Relaxed structures: KCuNbN2

Biaxial strain was applied to KCuNbN2 in the (100) plane. Positive strain is tensile. Indices refer to the conventional cell of the ordered crystal (P-4m2). The atoms and the rest of the lattice relaxed, so that the only stress is the imposed one.

KCuNbN2 (P-4m2), -0.8% biaxial strain in the (100) plane, relaxed in PBEsol (VASP):
{"group": "Pmm2", "cell": {"a": 3.639, "b": 3.69, "c": 6.174}, "sites": [["Cu", "1a", 0, 0, 0.5012], ["K", "1a", 0, 0, 0.0002], ["N", "1b", 0, 0.5, 0.651], ["N", "1c", 0.5, 0, 0.3497], ["Nb", "1d", 0.5, 0.5, 0.4979]]}

KCuNbN2 (P-4m2), +0.8% biaxial strain in the (100) plane, relaxed in PBEsol (VASP):
{"group": "Pmm2", "cell": {"a": 3.647, "b": 3.698, "c": 6.274}, "sites": [["Cu", "1a", 0, 0, 0.5015], ["K", "1a", 0, 0, 0.0005], ["N", "1b", 0, 0.5, 0.6482], ["N", "1c", 0.5, 0, 0.3522], ["Nb", "1d", 0.5, 0.5, 0.4977]]}

KCuNbN2 (P-4m2), +1.6% biaxial strain in the (100) plane, relaxed in PBEsol (VASP):
{"group": "Pmm2", "cell": {"a": 3.627, "b": 3.727, "c": 6.323}, "sites": [["Cu", "1a", 0, 0, 0.5031], ["K", "1a", 0, 0, 0.0011], ["N", "1b", 0, 0.5, 0.6469], ["N", "1c", 0.5, 0, 0.3536], ["Nb", "1d", 0.5, 0.5, 0.4954]]}

KCuNbN2 (P-4m2), +1.6% biaxial strain in the (100) plane, other dimensions held, relaxed in PBEsol (VASP):
{"group": "Pmm2", "cell": {"a": 3.668, "b": 3.727, "c": 6.323}, "sites": [["Cu", "1a", 0, 0, 0.5017], ["K", "1a", 0, 0, 0.0007], ["N", "1b", 0, 0.5, 0.6447], ["N", "1c", 0.5, 0, 0.3557], ["Nb", "1d", 0.5, 0.5, 0.4973]]}
